Relaxed structures from a DFT study of a Ge dangling bond (backed by two Ge and one O) near the interface of Al2O3 on Ge(001)

They can include metastable forms and reference structures, such as a clean host or a free molecule. Learned potentials proposed many of the starting structures, and made any amorphous part.

A reaction's end (Al52Ge96H5O90, charge +1), relaxed in r2SCAN:
243
Lattice="11.3521 0 0 0 11.3521 0 0.9681 0.4424 29.8057" pbc="T T T"
O 8.537 8.741 0.085
Ge 5.037 10.575 0.425
Ge 2.069 1.965 0.526
Ge 4.402 4.231 0.485
Ge 7.489 1.427 0.681
Ge 10.608 4.881 0.741
Ge 1.088 6.543 0.814
Ge 7.474 7.444 0.845
Ge 9.891 9.708 0.882
Ge 3.374 0.328 1.891
Ge 5.991 2.939 1.917
Ge 0.317 3.043 1.929
Ge 3.095 5.75 1.958
Ge 5.852 8.81 1.985
Ge 8.869 5.86 2.113
Ge 0.261 8.478 2.076
Ge 8.792 0.075 2.187
Ge 1.782 10.13 3.221
Ge 4.492 7.263 3.337
Ge 10.306 1.561 3.392
Ge 7.361 4.413 3.373
Ge 4.658 1.601 3.503
Ge 1.784 4.316 3.47
Ge 7.36 10.012 3.544
Ge 10.213 7.238 3.63
Ge 0.392 0.146 4.779
Ge 8.829 2.985 4.787
Ge 5.963 5.865 4.783
Ge 3.115 8.694 4.767
Ge 6.011 0.141 4.914
Ge 3.19 2.956 4.908
Ge 0.344 5.756 4.878
Ge 8.8 8.66 4.977
Ge 1.733 7.254 6.238
Ge 1.765 1.53 6.291
Ge 7.449 1.574 6.277
Ge 4.591 4.439 6.257
Ge 10.248 4.368 6.263
Ge 7.378 7.209 6.309
Ge 4.555 10.062 6.251
Ge 10.287 10.117 6.254
Ge 3.177 0.114 7.697
Ge 8.88 0.171 7.692
Ge 0.317 2.963 7.68
Ge 6.013 3.007 7.666
Ge 3.166 5.848 7.665
Ge 8.842 5.794 7.684
Ge 0.314 8.657 7.665
Ge 5.979 8.666 7.689
Ge 4.603 1.563 9.093
Ge 10.276 1.572 9.133
Ge 1.745 4.411 9.088
Ge 7.441 4.383 9.103
Ge 10.259 7.229 9.107
Ge 4.571 7.252 9.096
Ge 1.737 10.061 9.08
Ge 7.44 10.084 9.094
Ge 6.058 0.183 10.525
Ge 3.136 2.952 10.503
Ge 8.844 2.978 10.541
Ge 0.342 5.823 10.546
Ge 6.022 5.834 10.461
Ge 3.136 8.653 10.493
Ge 8.856 8.661 10.529
Ge 0.365 11.496 10.499
Ge 4.601 4.401 11.826
Ge 4.553 10.103 11.841
Ge 7.411 7.221 11.921
Ge 10.302 10.118 11.913
Ge 1.726 1.537 11.988
Ge 7.484 1.567 12.018
Ge 10.291 4.359 11.956
Ge 1.754 7.28 11.981
Ge 5.949 8.701 13.232
Ge 5.985 3.054 13.308
Ge 3.209 5.774 13.27
Ge 8.869 5.804 13.324
Ge 11.71 8.772 13.396
Ge 3.21 11.476 13.365
Ge 8.995 11.513 13.424
Ge 11.59 2.861 13.451
Ge 7.38 10.102 14.596
Ge 4.694 1.522 14.733
Ge 1.802 4.318 14.651
Ge 4.626 7.216 14.674
Ge 10.226 7.329 14.698
Ge 7.507 4.324 14.775
Ge 1.755 10.232 14.94
Ge 10.154 1.631 15.157
Ge 11.742 5.867 15.857
Ge 6.482 0.497 15.984
Ge 6.34 6.059 15.994
Ge 2.901 8.319 16.007
Ge 8.57 8.588 16.027
Ge 3.13 2.811 16.104
Ge 7.955 2.481 16.392
Ge 0.604 0.459 16.587
O 1.602 7.082 16.58
O 7.604 7.171 16.71
O 1.778 1.95 17.119
H 11.108 5.25 17.106
O 6.399 3.164 17.39
O 9.04 9.594 17.364
H 5.984 11.498 17.372
O 3.607 3.579 17.645
O 5.777 5.883 17.711
O 3.315 8.281 17.791
O 6.125 9.036 17.843
O 8.708 2.33 18.1
O 11.781 10.94 18.078
Al 5.265 4.257 18.404
Al 1.963 7.072 18.371
Al 1.856 3.243 18.543
Al 6.574 7.416 18.486
O 1.878 5.305 18.711
Al 4.642 9.02 18.715
H 9.561 5.79 18.827
Al 7.018 2.409 18.993
O 11.405 3.166 18.987
Al 8.492 9.452 19.011
O 5.706 1.304 19.208
O 1.097 8.211 19.278
O 8.099 7.717 19.359
Al 11.699 9.765 19.405
O 10.234 5.999 19.485
Al 9.845 2.191 19.566
O 6.617 3.966 19.747
O 5.175 7.689 19.712
O 4.386 4.809 19.845
O 4.341 10.364 19.831
O 10.056 9.218 19.891
O 7.61 10.629 19.972
O 2.463 3.103 20.212
Al 11.099 4.529 20.151
Al 5.925 11.278 20.151
Al 2.715 4.996 20.305
O 8.038 1.851 20.373
Al 9.685 7.511 20.416
O 10.212 0.668 20.545
O 1.324 10.678 20.712
O 9.764 3.603 20.799
O 2.942 6.678 21.003
Al 3.062 10.489 21.099
Al 5.616 4.419 21.158
O 1.035 5.07 21.188
Al 4.556 7.525 21.368
Al 8.405 11.634 21.371
Al 11.568 0.438 21.657
Al 8.345 3.046 21.665
O 11.064 7.383 21.679
Al 2.718 2.414 21.842
O 5.59 6.086 21.805
Al 1.35 6.725 21.821
O 8.684 7.032 21.858
O 6.239 11.508 21.925
O 3.448 0.671 21.976
O 3.495 9.025 22.025
O 4.561 3.268 22.059
O 6.167 8.477 22.178
O 0.95 1.899 22.286
O 7.242 4.198 22.365
Al 7.006 6.949 22.362
O 8.738 1.597 22.615
O 8.446 10.288 22.672
Al 4.908 0.618 23.034
Al 9.986 7.095 23.074
Al 6.727 9.826 23.162
O 11.236 10.889 23.16
O 2.553 3.266 23.465
O 1.639 6.745 23.496
Al 4.275 3.453 23.815
Al 3.834 9.087 23.786
O 5.102 10.399 23.859
Al 0.881 2.689 24.035
O 7.377 6.416 24.003
Al 9.726 10.235 23.973
Al 7.088 4.559 24.134
O 10.359 5.767 24.206
O 9.984 8.449 24.183
O 4.816 1.822 24.309
Al 8.842 1.81 24.327
O 10.273 2.879 24.41
O 4.404 7.59 24.374
O 5.28 4.762 24.537
O 7.35 2.746 24.596
O 2.57 10.027 24.649
Al 1.023 10.911 24.568
Al 12.121 5.929 24.673
O 7.113 9.094 24.866
O 1.31 1.235 25.036
O 9.003 11.532 25.01
O 0.86 4.244 25.152
Al 9.926 4.389 25.385
Al 4.889 6.343 25.444
Al 7.639 7.448 25.417
O 11.208 10.056 25.593
O 8.149 4.696 25.691
Al 10.723 8.25 25.949
Al 5.173 1.459 26.058
O 12.024 6.971 26.103
O 6.574 11.714 26.203
Al 6.416 9.958 26.314
Al 7.3 3.229 26.361
O 9.054 7.624 26.428
Al 3.225 10.146 26.382
O 3.716 0.576 26.457
O 6.324 6.878 26.491
O 2.761 3.101 26.636
O 3.755 5.878 26.715
Al 2.122 1.443 26.753
O 5.652 2.964 26.836
Al 8.392 11.653 26.761
O 8.523 2.127 26.898
Al 0.907 3.84 26.939
O 10.449 4.047 27.035
O 2.736 8.505 26.967
O 4.861 9.586 26.959
O 1.688 10.976 27.229
Al 2.133 6.827 27.265
O 7.917 9.938 27.349
O 11.938 2.165 27.473
Al 11.267 10.558 27.453
Al 3.453 4.346 27.614
O 9.985 11.728 27.591
O 10.727 8.886 27.667
Al 10.147 2.265 27.765
O 1.762 5.083 27.858
Al 8.996 8.648 27.974
Al 6.394 6.819 28.301
Al 3.873 8.604 28.439
O 6.245 5.178 28.876
O 8.006 7.444 28.918
H 5.551 10.524 28.884
O 2.607 1.37 28.991
O 2.552 7.311 28.971
Al 2.136 11.048 29.001
O 5.247 7.791 29.081
H 10.989 5.046 29.177
O 11.774 10.789 29.31
O 9.612 2.603 29.423
O 3.953 3.778 29.365
O 3.295 9.921 29.45
O 7.337 0.744 29.657

A reaction's end (Al52Ge96H5O90, charge +1), relaxed in r2SCAN:
243
Lattice="11.3521 0 0 0 11.3521 0 0.9681 0.4424 29.8057" pbc="T T T"
O 8.52 8.741 0.083
Ge 5.018 10.576 0.416
Ge 2.056 1.955 0.516
Ge 4.394 4.228 0.483
Ge 7.471 1.427 0.678
Ge 10.591 4.884 0.731
Ge 1.074 6.543 0.814
Ge 7.457 7.441 0.839
Ge 9.876 9.707 0.878
Ge 3.355 0.323 1.887
Ge 5.975 2.938 1.916
Ge 0.297 3.039 1.913
Ge 3.079 5.745 1.953
Ge 5.83 8.807 1.974
Ge 8.851 5.857 2.106
Ge 0.241 8.476 2.074
Ge 8.773 0.073 2.18
Ge 1.757 10.129 3.216
Ge 4.467 7.263 3.33
Ge 10.283 1.562 3.382
Ge 7.339 4.414 3.368
Ge 4.636 1.601 3.497
Ge 1.761 4.312 3.46
Ge 7.335 10.012 3.534
Ge 10.19 7.237 3.624
Ge 0.365 0.146 4.771
Ge 8.803 2.984 4.78
Ge 5.937 5.864 4.776
Ge 3.085 8.693 4.76
Ge 5.985 0.14 4.905
Ge 3.165 2.954 4.9
Ge 0.32 5.754 4.867
Ge 8.773 8.66 4.968
Ge 4.563 4.438 6.249
Ge 1.702 7.254 6.234
Ge 4.522 10.063 6.239
Ge 10.256 10.118 6.246
Ge 1.737 1.531 6.281
Ge 7.419 1.574 6.27
Ge 10.22 4.371 6.251
Ge 7.348 7.212 6.298
Ge 3.146 0.116 7.687
Ge 8.845 0.168 7.685
Ge 0.286 2.964 7.665
Ge 5.982 3.005 7.662
Ge 3.136 5.846 7.658
Ge 8.812 5.797 7.669
Ge 0.28 8.658 7.661
Ge 5.941 8.667 7.674
Ge 4.568 1.561 9.09
Ge 10.246 1.574 9.115
Ge 1.709 4.408 9.075
Ge 7.415 4.388 9.089
Ge 10.212 7.235 9.102
Ge 4.541 7.252 9.086
Ge 1.707 10.065 9.071
Ge 7.391 10.085 9.081
Ge 5.997 5.838 10.448
Ge 6.016 0.177 10.527
Ge 3.098 2.95 10.496
Ge 8.814 2.977 10.522
Ge 11.656 5.825 10.524
Ge 3.106 8.656 10.481
Ge 8.79 8.661 10.521
Ge 11.679 11.5 10.485
Ge 4.57 4.407 11.799
Ge 10.257 4.362 11.935
Ge 7.355 7.225 11.942
Ge 4.518 10.091 11.853
Ge 10.234 10.13 11.876
Ge 1.692 1.53 11.986
Ge 7.446 1.579 12
Ge 1.705 7.289 11.952
Ge 3.192 5.804 13.226
Ge 5.947 3.061 13.287
Ge 8.834 5.792 13.312
Ge 5.878 8.686 13.286
Ge 11.63 8.779 13.336
Ge 11.558 2.873 13.437
Ge 3.148 11.442 13.372
Ge 8.954 11.53 13.408
Ge 1.815 4.332 14.593
Ge 7.364 10.1 14.593
Ge 4.674 1.495 14.693
Ge 4.49 7.221 14.738
Ge 10.194 7.326 14.671
Ge 7.46 4.335 14.764
Ge 1.662 10.153 14.903
Ge 10.139 1.639 15.145
Ge 11.779 5.894 15.793
Ge 6.452 0.491 15.976
Ge 3.132 2.817 16.035
Ge 6.278 6.081 15.972
Ge 8.569 8.597 16.026
Ge 2.795 8.362 16.145
Ge 7.924 2.478 16.366
Ge 0.584 0.424 16.553
O 7.483 7.255 16.675
O 1.504 7.041 16.829
H 11.034 5.187 16.955
O 1.795 1.975 17.083
O 6.404 3.161 17.38
O 9.106 9.527 17.379
H 5.929 11.525 17.363
O 3.568 9.123 17.48
O 3.637 3.59 17.592
O 5.778 5.88 17.706
H 10.999 3.298 17.931
O 8.716 2.326 18.087
O 11.727 11.025 18.095
O 6.472 9.168 18.191
Al 5.277 4.266 18.381
Al 2.047 3.186 18.515
Al 6.607 7.367 18.536
Al 0.989 6.762 18.575
Al 4.78 9.176 18.69
O 11.344 3.065 18.81
O 1.655 5.054 18.828
Al 7.032 2.438 18.989
Al 8.348 9.391 18.983
O 5.756 1.308 19.219
O 1.259 8.32 19.197
O 10.741 6.204 19.331
O 8.143 7.594 19.387
Al 11.699 9.786 19.384
Al 9.751 2.123 19.598
O 5.066 7.68 19.579
O 6.609 3.995 19.716
O 4.335 4.739 19.812
O 10.062 9.177 19.833
O 4.448 10.399 19.925
O 7.691 10.672 20.038
Al 11.204 4.633 20.081
O 2.418 2.993 20.22
Al 6.004 11.309 20.2
Al 9.776 7.457 20.331
O 8.065 1.912 20.394
Al 2.703 4.935 20.372
O 10.228 0.671 20.571
O 9.846 3.656 20.69
O 1.347 10.695 20.703
Al 5.615 4.416 21.129
O 2.963 6.58 21.088
Al 3.088 10.473 21.091
O 1.065 4.983 21.311
Al 4.546 7.508 21.278
Al 8.431 11.644 21.427
Al 11.589 0.417 21.671
Al 8.445 3.112 21.669
O 5.648 6.107 21.689
O 11.163 7.384 21.717
O 8.778 6.953 21.808
Al 2.707 2.363 21.878
Al 1.407 6.656 21.941
O 3.463 0.651 22.005
O 3.503 8.986 22.001
O 6.306 11.57 21.967
O 4.554 3.295 22.051
O 6.24 8.484 22.112
O 0.95 1.879 22.319
O 7.288 4.22 22.34
Al 7.075 6.946 22.28
O 8.821 1.647 22.611
O 8.473 10.302 22.712
Al 4.935 0.607 23.046
Al 10.033 7.094 23.06
Al 6.756 9.803 23.163
O 11.256 10.868 23.169
O 2.567 3.237 23.487
O 1.717 6.723 23.602
Al 4.29 3.451 23.812
Al 3.841 9.063 23.762
O 5.115 10.37 23.828
O 7.399 6.43 23.953
Al 9.754 10.23 24.003
Al 0.889 2.683 24.062
Al 7.109 4.578 24.109
O 10.386 5.768 24.219
O 9.991 8.435 24.189
O 4.833 1.821 24.308
Al 8.861 1.822 24.334
O 10.288 2.892 24.43
O 4.442 7.592 24.37
O 5.299 4.768 24.514
O 7.366 2.761 24.575
O 2.583 10.01 24.641
Al 1.038 10.9 24.574
Al 12.132 5.916 24.728
O 7.122 9.089 24.866
O 9.017 11.546 25.016
O 1.311 1.223 25.056
O 0.879 4.23 25.181
Al 9.932 4.399 25.399
Al 4.894 6.337 25.436
Al 7.646 7.436 25.394
O 11.202 10.053 25.591
O 8.153 4.712 25.68
Al 10.717 8.239 25.958
Al 5.171 1.456 26.059
O 12.011 6.961 26.149
O 6.574 11.712 26.193
Al 7.298 3.239 26.34
Al 6.422 9.954 26.31
O 9.047 7.619 26.428
Al 3.235 10.132 26.374
O 3.718 0.564 26.453
O 6.334 6.86 26.475
O 2.765 3.085 26.655
O 3.759 5.866 26.708
Al 2.124 1.429 26.772
O 5.652 2.969 26.821
Al 8.389 11.66 26.758
O 8.521 2.137 26.887
Al 0.913 3.829 26.962
O 10.452 4.05 27.05
O 2.748 8.492 26.964
O 4.869 9.582 26.961
O 1.687 10.958 27.228
Al 2.139 6.818 27.277
O 7.917 9.943 27.347
O 11.933 2.157 27.489
Al 11.259 10.561 27.454
Al 3.466 4.336 27.614
O 9.977 11.733 27.597
O 10.716 8.892 27.669
Al 10.14 2.268 27.769
O 1.776 5.073 27.873
Al 8.987 8.647 27.971
Al 6.395 6.807 28.286
Al 3.878 8.598 28.439
O 6.233 5.168 28.868
O 8.001 7.437 28.912
H 5.536 10.532 28.872
O 2.61 1.351 28.98
O 2.551 7.312 28.976
Al 2.134 11.029 29.001
O 5.25 7.779 29.071
H 10.973 5.058 29.165
O 11.77 10.787 29.311
O 9.594 2.608 29.423
O 3.955 3.763 29.365
O 3.297 9.909 29.456
O 7.317 0.749 29.651

A reaction's end (Al52Ge96H5O90, charge +1), relaxed in r2SCAN:
243
Lattice="11.3521 0 0 0 11.3521 0 0.9681 0.4424 29.8057" pbc="T T T"
O 8.53 8.754 0.082
Ge 5.022 10.578 0.394
Ge 2.072 1.961 0.505
Ge 4.409 4.234 0.462
Ge 7.491 1.429 0.666
Ge 10.599 4.883 0.699
Ge 1.081 6.545 0.791
Ge 7.469 7.45 0.815
Ge 9.888 9.714 0.86
Ge 3.364 0.324 1.876
Ge 5.987 2.944 1.906
Ge 0.307 3.045 1.895
Ge 3.088 5.748 1.937
Ge 5.835 8.807 1.954
Ge 8.86 5.858 2.081
Ge 0.256 8.48 2.059
Ge 8.784 0.072 2.178
Ge 1.767 10.133 3.197
Ge 7.351 4.419 3.349
Ge 4.475 7.266 3.308
Ge 10.294 1.568 3.362
Ge 1.767 4.319 3.44
Ge 4.644 1.605 3.479
Ge 7.337 10.013 3.516
Ge 10.194 7.242 3.598
Ge 3.092 8.695 4.745
Ge 0.373 0.146 4.758
Ge 8.815 2.989 4.767
Ge 5.942 5.867 4.763
Ge 5.99 0.143 4.898
Ge 3.17 2.96 4.889
Ge 0.323 5.756 4.853
Ge 8.778 8.661 4.956
Ge 7.431 1.576 6.249
Ge 4.571 4.44 6.234
Ge 10.228 4.373 6.237
Ge 1.708 7.254 6.211
Ge 4.527 10.062 6.222
Ge 10.262 10.12 6.228
Ge 1.742 1.533 6.262
Ge 7.352 7.212 6.282
Ge 3.148 0.116 7.679
Ge 8.848 0.168 7.679
Ge 0.295 2.965 7.661
Ge 5.992 3.006 7.653
Ge 3.138 5.849 7.65
Ge 8.815 5.797 7.663
Ge 0.288 8.66 7.651
Ge 5.94 8.663 7.669
Ge 4.577 1.558 9.067
Ge 10.248 1.576 9.102
Ge 1.721 4.408 9.064
Ge 7.419 4.388 9.079
Ge 4.54 7.25 9.08
Ge 10.221 7.235 9.082
Ge 1.715 10.06 9.059
Ge 7.392 10.079 9.065
Ge 6.003 0.163 10.521
Ge 3.125 2.959 10.493
Ge 8.818 2.978 10.526
Ge 5.995 5.832 10.458
Ge 11.658 5.824 10.519
Ge 3.1 8.649 10.499
Ge 8.794 8.662 10.516
Ge 11.684 11.5 10.485
Ge 4.577 4.41 11.82
Ge 10.267 4.358 11.926
Ge 7.363 7.221 11.931
Ge 4.517 10.082 11.86
Ge 10.257 10.11 11.863
Ge 1.725 1.524 11.955
Ge 7.436 1.566 11.975
Ge 1.705 7.268 11.956
Ge 5.951 3.038 13.313
Ge 3.157 5.766 13.272
Ge 8.871 5.822 13.324
Ge 5.885 8.674 13.307
Ge 11.618 2.901 13.424
Ge 11.602 8.738 13.364
Ge 3.149 11.449 13.397
Ge 8.941 11.512 13.387
Ge 7.387 10.079 14.598
Ge 4.647 1.508 14.735
Ge 7.499 4.333 14.728
Ge 1.725 4.403 14.687
Ge 4.472 7.216 14.72
Ge 10.295 7.218 14.75
Ge 1.657 10.125 14.869
Ge 10.192 1.618 15.026
Ge 6.421 0.439 15.984
Ge 6.286 6.067 15.985
Ge 8.624 8.558 16.004
Ge 3.084 2.849 16.064
Ge 11.597 5.69 16.176
Ge 2.76 8.325 16.193
Ge 7.837 2.46 16.415
Ge 0.614 0.456 16.585
O 7.44 7.29 16.634
O 1.573 7.05 16.833
O 1.775 1.914 17.07
O 6.367 3.127 17.363
O 3.605 9.168 17.432
O 9.104 9.507 17.363
H 5.926 11.518 17.394
O 3.583 3.561 17.625
O 5.796 5.848 17.706
H 9.012 5.253 17.755
O 8.684 2.256 18.042
H 8.422 4.884 18.019
O 11.722 11.011 18.082
O 6.476 9.169 18.204
Al 5.228 4.234 18.392
Al 1.84 3.159 18.573
Al 0.991 6.755 18.575
Al 6.597 7.365 18.55
Al 4.777 9.185 18.683
O 1.684 5.078 18.838
Al 7.04 2.388 19.002
O 11.411 3.044 18.974
Al 8.356 9.375 18.978
O 5.776 1.246 19.199
O 1.275 8.331 19.175
O 10.765 6.217 19.365
O 8.143 7.581 19.38
Al 11.702 9.777 19.389
Al 9.871 2.211 19.534
O 5.046 7.676 19.559
O 6.588 3.942 19.702
O 4.36 4.782 19.824
O 10.065 9.168 19.826
O 4.449 10.392 19.927
Al 11.212 4.579 20.031
O 7.712 10.655 20.044
O 2.498 3 20.22
Al 6.023 11.272 20.22
Al 9.794 7.441 20.333
O 8.105 1.892 20.356
Al 2.708 4.919 20.355
O 10.259 0.688 20.545
O 9.774 3.731 20.673
O 1.355 10.698 20.692
Al 5.626 4.423 21.13
O 2.959 6.571 21.094
Al 3.091 10.474 21.09
O 1.061 4.957 21.305
Al 4.527 7.495 21.26
Al 8.544 11.656 21.353
Al 8.429 3.114 21.621
Al 11.612 0.439 21.651
O 5.664 6.125 21.681
O 11.177 7.396 21.731
O 8.781 6.977 21.814
Al 2.719 2.381 21.869
Al 1.398 6.614 21.935
O 3.447 0.648 22.018
O 3.511 8.987 21.998
O 6.265 11.521 21.989
O 4.571 3.298 22.054
O 6.244 8.513 22.101
O 0.96 1.894 22.318
O 7.267 4.204 22.33
Al 7.078 6.98 22.276
O 8.83 1.66 22.578
O 8.498 10.332 22.678
Al 4.908 0.598 23.062
Al 10.041 7.104 23.057
Al 6.76 9.863 23.112
O 11.264 10.882 23.151
O 2.577 3.244 23.491
O 1.728 6.709 23.598
Al 4.298 3.458 23.803
Al 3.851 9.061 23.752
O 7.397 6.436 23.946
O 5.111 10.374 23.869
Al 0.896 2.691 24.044
Al 9.754 10.245 23.976
Al 7.117 4.579 24.093
O 10.387 5.783 24.231
O 9.997 8.451 24.184
O 4.833 1.829 24.311
Al 8.868 1.828 24.291
O 10.294 2.892 24.434
O 4.449 7.596 24.376
O 5.311 4.768 24.515
Al 1.045 10.903 24.548
O 7.376 2.756 24.578
O 2.585 10.008 24.632
Al 12.135 5.918 24.724
O 7.142 9.116 24.837
O 1.316 1.225 25.044
O 9.025 11.563 25.005
O 0.879 4.233 25.181
Al 9.938 4.401 25.396
Al 4.913 6.337 25.424
Al 7.654 7.462 25.367
O 11.219 10.062 25.583
O 8.159 4.712 25.674
Al 10.728 8.248 25.941
Al 5.172 1.472 26.053
O 12.024 6.968 26.148
O 6.576 11.733 26.189
Al 7.302 3.243 26.334
Al 6.423 9.973 26.269
O 3.725 0.567 26.449
O 9.052 7.63 26.412
Al 3.248 10.135 26.354
O 6.348 6.882 26.464
O 2.774 3.079 26.642
Al 2.124 1.428 26.738
O 3.784 5.869 26.706
Al 8.392 11.678 26.742
O 5.645 2.989 26.822
O 8.504 2.148 26.937
Al 0.926 3.83 26.955
O 2.769 8.496 26.957
O 4.884 9.596 26.967
O 10.461 4.05 27.052
O 1.699 10.96 27.223
Al 2.161 6.818 27.259
O 7.915 9.958 27.33
Al 11.267 10.57 27.427
O 11.947 2.157 27.486
Al 3.496 4.326 27.585
O 9.986 11.741 27.584
O 10.718 8.904 27.659
Al 10.149 2.273 27.761
O 1.802 5.07 27.867
Al 8.986 8.661 27.934
Al 6.404 6.822 28.267
Al 3.899 8.612 28.424
H 5.548 10.545 28.842
O 6.259 5.183 28.864
O 8.011 7.455 28.896
O 2.624 1.352 28.987
O 2.564 7.319 28.964
Al 2.146 11.031 28.985
H 10.975 5.054 29.136
O 5.261 7.783 29.075
O 11.78 10.796 29.302
O 9.636 2.603 29.438
O 3.978 3.761 29.357
O 3.307 9.912 29.459
O 7.328 0.752 29.657
